Relaxed point defects in In2CdGeN4 (Pmn21)

Each is one defect in a periodic cell, named by the atoms that it adds and removes. Nearby atoms may have rearranged, and its site needn't be the most stable one. Unless it was free, the lattice is the bulk crystal's, which may come from another functional.

In in place of one N atom (Cd8Ge8In17N31, charge -1, atomic moments summing to 0.6 μB), loosely relaxed in r2SCAN+rVV10:
64
Lattice="6.9743 5.8587 -5.5674 6.9743 -5.8587 -5.5674 -6.9743 5.8587 -5.5674" pbc="T T T"
N 6.807 4.953 -14.439
In 8.67 4.039 -13.949
In 5.125 3.877 -13.828
N 6.953 1.204 -12.046
N 1.949 4.024 -11.949
N 8.947 3.952 -11.812
N 1.926 9.819 -11.759
N 10.48 0.788 -11.668
N 4.949 3.921 -11.703
N 3.42 6.639 -11.694
In 1.852 1.901 -11.551
In 8.735 1.92 -11.151
Cd 0.042 4.907 -11.159
In 5.144 1.871 -11.117
Cd 6.956 4.817 -11.133
Ge 3.429 4.857 -11.143
In 1.732 7.789 -11.098
N 3.525 -1.219 -9.314
N 10.473 -1.108 -9.252
N 3.516 4.955 -9.281
N -1.63 1.868 -8.976
In 1.91 1.877 -8.987
N 8.549 1.915 -9.013
N 5.577 1.969 -9.025
N -1.58 7.777 -9.008
N 1.493 7.827 -8.969
N 6.925 -0.709 -8.894
N 6.965 5.057 -8.9
N -0.043 5.205 -8.905
In 8.666 -1.888 -8.525
In -1.682 3.921 -8.355
In 5.17 3.975 -8.392
In 5.291 -1.977 -8.345
Ge -0.177 0.882 -8.29
Cd 10.418 0.938 -8.347
Ge 7.049 1.072 -8.342
In 8.69 3.939 -8.329
Ge -0.051 6.978 -8.339
Cd 3.481 6.965 -8.337
In 1.773 4.329 -8.189
Cd 4.028 0.668 -8.148
N 6.953 -4.739 -6.591
N 6.971 1.157 -6.48
N -0.118 1.013 -6.401
N -3.381 6.509 -6.353
N 5.044 -1.92 -6.208
N -1.955 3.904 -6.229
N 4.985 3.982 -6.247
N 3.53 0.727 -5.961
N 1.89 4.077 -6.036
In 1.714 1.917 -5.741
In 5.268 -3.962 -5.552
In -1.825 1.882 -5.567
In 5.24 1.977 -5.557
Ge -3.478 4.803 -5.621
Cd -0.109 4.984 -5.576
Cd 6.948 4.96 -5.569
Ge 3.498 -1.097 -5.535
Ge 3.501 4.868 -5.526
N 3.494 -1.265 -3.695
N -1.534 1.906 -3.46
N 1.505 1.893 -3.526
Cd 3.469 0.871 -3.015
Ge -0.02 1 -2.876

In in place of one Cd atom (Cd7Ge8In17N32, charge +1), relaxed in r2SCAN+rVV10:
64
Lattice="6.9743 5.8587 -5.5674 6.9743 -5.8587 -5.5674 -6.9743 5.8587 -5.5674" pbc="T T T"
N 6.977 5.109 -14.48
In 5.249 3.959 -13.942
In 8.706 3.96 -13.944
N 6.977 1.066 -12.024
N 1.955 3.951 -11.78
N 5.025 3.959 -11.796
N 8.929 3.959 -11.798
N 1.997 9.797 -11.786
N 3.501 0.751 -11.685
N 10.452 0.751 -11.684
N 3.491 6.615 -11.68
Cd 6.977 4.927 -11.161
In 1.761 1.897 -11.147
In 5.206 1.933 -11.146
In 8.748 1.934 -11.146
Ge 3.491 4.821 -11.143
In 1.756 7.756 -11.142
N 3.504 -1.141 -9.274
N 10.45 -1.143 -9.273
N 3.492 4.719 -9.278
N 6.977 -0.746 -8.997
N -1.533 1.902 -9.002
N 1.538 1.903 -9.001
N 5.444 1.91 -9.008
N 8.51 1.911 -9.007
N -1.522 7.763 -8.989
N 1.528 7.763 -8.989
N 0.003 5.096 -8.87
N 6.977 5.107 -8.896
Cd 3.493 0.941 -8.375
Cd 10.46 0.94 -8.377
Ge 0.002 1.039 -8.362
Ge 6.977 1.052 -8.376
In -1.735 3.94 -8.382
In 1.74 3.941 -8.382
In 5.248 3.955 -8.36
In 8.706 3.956 -8.361
Cd 3.491 6.8 -8.381
Ge 0.003 6.89 -8.356
In 5.248 -1.915 -8.348
In 8.707 -1.914 -8.347
N 6.977 -4.727 -6.491
N 6.978 1.12 -6.511
N 0.002 1.15 -6.498
N 5.025 -1.908 -6.214
N 4.983 3.938 -6.218
N -1.871 3.99 -6.194
N 1.877 3.989 -6.194
N 3.489 0.757 -6.111
In 5.219 -3.961 -5.58
Ge 3.489 -1.038 -5.577
Cd 6.977 -0.947 -5.579
In -1.753 1.894 -5.573
In 1.758 1.894 -5.573
In 5.225 1.897 -5.575
Ge -3.467 4.828 -5.564
Ge 3.473 4.827 -5.564
In 0.003 4.938 -5.611
Cd 6.977 4.905 -5.609
N 3.488 -1.141 -3.712
N -1.526 1.911 -3.434
N 1.53 1.911 -3.433
Cd 3.487 0.941 -2.816
Ge 0.002 1.039 -2.787

In in place of one Ge atom (Cd8Ge7In17N32, charge -1), relaxed in r2SCAN+rVV10:
64
Lattice="6.9743 5.8587 -5.5674 6.9743 -5.8587 -5.5674 -6.9743 5.8587 -5.5674" pbc="T T T"
N 6.973 4.876 -14.551
In 5.236 3.893 -13.933
In 8.711 3.893 -13.934
N 6.973 1.154 -12.068
N 5.005 3.931 -11.787
N 8.941 3.93 -11.787
N 1.955 3.994 -11.801
N 1.972 9.791 -11.805
N 3.49 0.74 -11.694
N 10.456 0.739 -11.694
N 3.496 6.622 -11.685
In 1.779 1.939 -11.172
In 5.208 1.891 -11.142
In 8.738 1.891 -11.142
Ge 3.495 4.834 -11.145
Cd 6.973 4.88 -11.138
In 1.759 7.76 -11.15
N 3.48 -1.154 -9.281
N 10.466 -1.154 -9.28
N 3.519 4.767 -9.287
N -1.717 2.006 -9.07
N 1.713 2.005 -9.07
N 5.451 1.913 -9.007
N 8.494 1.914 -9.007
N -1.546 7.708 -9.014
N 1.543 7.708 -9.013
N 6.973 -0.73 -8.919
N -0.001 5.089 -8.882
N 6.973 5.112 -8.857
In 5.249 -1.872 -8.363
In 8.697 -1.872 -8.364
Cd 3.502 0.935 -8.376
Cd 10.443 0.935 -8.376
In -0.002 1.017 -8.368
Ge 6.973 1.053 -8.363
In -1.769 3.979 -8.366
In 1.766 3.979 -8.366
In 5.238 3.951 -8.371
In 8.708 3.952 -8.371
Cd 3.5 6.809 -8.372
Ge -0.001 6.881 -8.364
N 6.973 -4.709 -6.471
N 6.973 1.142 -6.498
N -0.002 1.11 -6.275
N 5.017 -1.865 -6.233
N 5.001 3.933 -6.237
N -1.954 3.96 -6.211
N 1.952 3.96 -6.212
N 3.476 0.763 -6.117
In 5.192 -3.92 -5.605
Ge 3.477 -1.024 -5.577
Cd 6.973 -0.939 -5.575
In 5.213 1.901 -5.583
Ge -3.492 4.815 -5.576
Ge 3.49 4.815 -5.575
Cd -0.001 4.918 -5.617
Cd 6.973 4.902 -5.63
In -1.765 1.923 -5.532
In 1.762 1.923 -5.533
N 3.453 -1.091 -3.719
N -1.538 1.937 -3.38
N 1.535 1.938 -3.381
Cd 3.472 0.951 -2.805
Ge -0.001 1.055 -2.773
